Relaxed crystal structures

CaBiMn2O6 (P21/m), relaxed in r2SCAN:
{"group": "P2_1/m", "cell": {"a": 5.439, "b": 7.599, "c": 5.364, "beta": 89.78}, "sites": [["Ca", "2e", 0.0412, 0.25, 0.9896], ["Bi", "2e", 0.5492, 0.25, 0.5102], ["Mn", "2c", 0, 0, 0.5], ["Mn", "2b", 0.5, 0, 0], ["O", "2e", 0.4787, 0.25, 0.0728], ["O", "2e", 0.9822, 0.25, 0.423], ["O", "4f", 0.2854, 0.0359, 0.7141], ["O", "4f", 0.7827, 0.0439, 0.783]]}

Ca3Mn4O8 (R-3m), relaxed in r2SCAN:
{"group": "R-3m", "cell": {"a": 6.353, "c": 15.889}, "sites": [["Ca", "9d", 0.5, 0, 0.5], ["Mn", "3a", 0, 0, 0], ["Mn", "9e", 0.5, 0, 0], ["O", "6c", 0, 0, 0.256], ["O", "18h", 0.1465, 0.8535, 0.0685]]}

Ca3Mn5O12 (R3), relaxed in r2SCAN:
{"group": "R3", "cell": {"a": 5.109, "c": 29.368}, "sites": [["Ca", "3a", 0, 0, 0.183], ["Ca", "3a", 0, 0, 0.6801], ["Ca", "3a", 0, 0, 0.8147], ["Mn", "3a", 0, 0, 0.3162], ["Mn", "3a", 0, 0, 0.0771], ["Mn", "3a", 0, 0, 0.58], ["Mn", "3a", 0, 0, 0.4154], ["Mn", "3a", 0, 0, 0.9191], ["O", "9b", 0.6773, 0.9478, 0.1161], ["O", "9b", 0.6788, 0.9823, 0.618], ["O", "9b", 0.3193, 0.0606, 0.3756], ["O", "9b", 0.3231, 0.0639, 0.8796]]}

CaMnO3 (R-3), relaxed in r2SCAN:
{"group": "R-3", "cell": {"a": 5.149, "c": 14.977}, "sites": [["Ca", "6c", 0, 0, 0.366], ["Mn", "6c", 0, 0, 0.1618], ["O", "18f", 0.3224, 0.0535, 0.2379]]}

Sr2Ca2Mn3O9 (Imm2), relaxed in r2SCAN:
{"group": "Imm2", "cell": {"a": 7.712, "b": 5.486, "c": 9.293}, "sites": [["Sr", "4c", 0.2514, 0, 0.667], ["Ca", "2a", 0, 0, 0.3578], ["Ca", "2b", 0, 0.5, 0.8067], ["Mn", "2a", 0, 0, 0.0042], ["Mn", "4c", 0.3329, 0, 0.0009], ["O", "4c", 0.1959, 0, 0.1641], ["O", "8e", 0.1962, 0.2383, 0.9214], ["O", "2b", 0, 0.5, 0.3394], ["O", "4d", 0, 0.2643, 0.5824]]}

NaCaMn2O4 (C2/m), relaxed in r2SCAN:
{"group": "C2/m", "cell": {"a": 11.036, "b": 6.278, "c": 6.385, "beta": 124.3}, "sites": [["Na", "2c", 0, 0, 0.5], ["Na", "2d", 0, 0.5, 0.5], ["Ca", "4f", 0.25, 0.25, 0.5], ["Mn", "2a", 0, 0, 0], ["Mn", "2b", 0, 0.5, 0], ["Mn", "4e", 0.25, 0.25, 0], ["O", "8j", 0.9962, 0.2702, 0.2079], ["O", "4i", 0.2118, 0, 0.2029], ["O", "4i", 0.2465, 0, 0.762]]}

Ca3Mn4O8 (C2), relaxed in r2SCAN:
{"group": "C2", "cell": {"a": 11.421, "b": 6.121, "c": 6.37, "beta": 123.72}, "sites": [["Ca", "2a", 0, 0, 0], ["Ca", "4c", 0.241, 0.2987, 0.9971], ["Mn", "2b", 0, 0.0397, 0.5], ["Mn", "2b", 0, 0.548, 0.5], ["Mn", "4c", 0.2246, 0.306, 0.4722], ["O", "4c", 0.0012, 0.3079, 0.2903], ["O", "4c", 0.0099, 0.776, 0.719], ["O", "4c", 0.203, 0.0458, 0.6869], ["O", "4c", 0.2373, 0.0451, 0.2545]]}

Ba2Ca2Mn3O9 (Imm2), relaxed in r2SCAN:
{"group": "Imm2", "cell": {"a": 7.753, "b": 5.637, "c": 9.594}, "sites": [["Ba", "4c", 0.2573, 0, 0.667], ["Ca", "2a", 0, 0, 0.3576], ["Ca", "2b", 0, 0.5, 0.8089], ["Mn", "2a", 0, 0, 0.0037], ["Mn", "4c", 0.3311, 0, 0.0042], ["O", "4c", 0.1928, 0, 0.1641], ["O", "8e", 0.1953, 0.2346, 0.9241], ["O", "2b", 0, 0.5, 0.3543], ["O", "4d", 0, 0.2747, 0.5825]]}

Ca5Mn2O8 (Immm), relaxed in r2SCAN:
{"group": "Immm", "cell": {"a": 6.508, "b": 6.625, "c": 9.24}, "sites": [["Ca", "8k", 0.25, 0.25, 0.25], ["Ca", "2d", 0.5, 0, 0.5], ["Mn", "2a", 0, 0, 0], ["Mn", "2b", 0, 0.5, 0.5], ["O", "8n", 0.2164, 0.207, 0], ["O", "4i", 0, 0, 0.211], ["O", "4j", 0.5, 0, 0.2461]]}

CaCd4Mn2O8 (Immm), relaxed in r2SCAN:
{"group": "Immm", "cell": {"a": 6.408, "b": 6.577, "c": 9.237}, "sites": [["Cd", "8k", 0.25, 0.25, 0.25], ["Ca", "2d", 0.5, 0, 0.5], ["Mn", "2a", 0, 0, 0], ["Mn", "2b", 0, 0.5, 0.5], ["O", "8n", 0.2176, 0.2059, 0], ["O", "4i", 0, 0, 0.209], ["O", "4j", 0.5, 0, 0.244]]}

Sr2Ca2Mn3O9 (Imm2), relaxed in PBE+U:
{"group": "Imm2", "cell": {"a": 7.876, "b": 5.551, "c": 9.381}, "sites": [["Sr", "4c", 0.2501, 0, 0.667], ["Ca", "2a", 0, 0, 0.3554], ["Ca", "2b", 0, 0.5, 0.8078], ["Mn", "2a", 0, 0, 0.0039], ["Mn", "4c", 0.3328, 0, 0.0004], ["O", "4c", 0.1979, 0, 0.1654], ["O", "8e", 0.1975, 0.2403, 0.9204], ["O", "2b", 0, 0.5, 0.3381], ["O", "4d", 0, 0.2648, 0.5818]]}
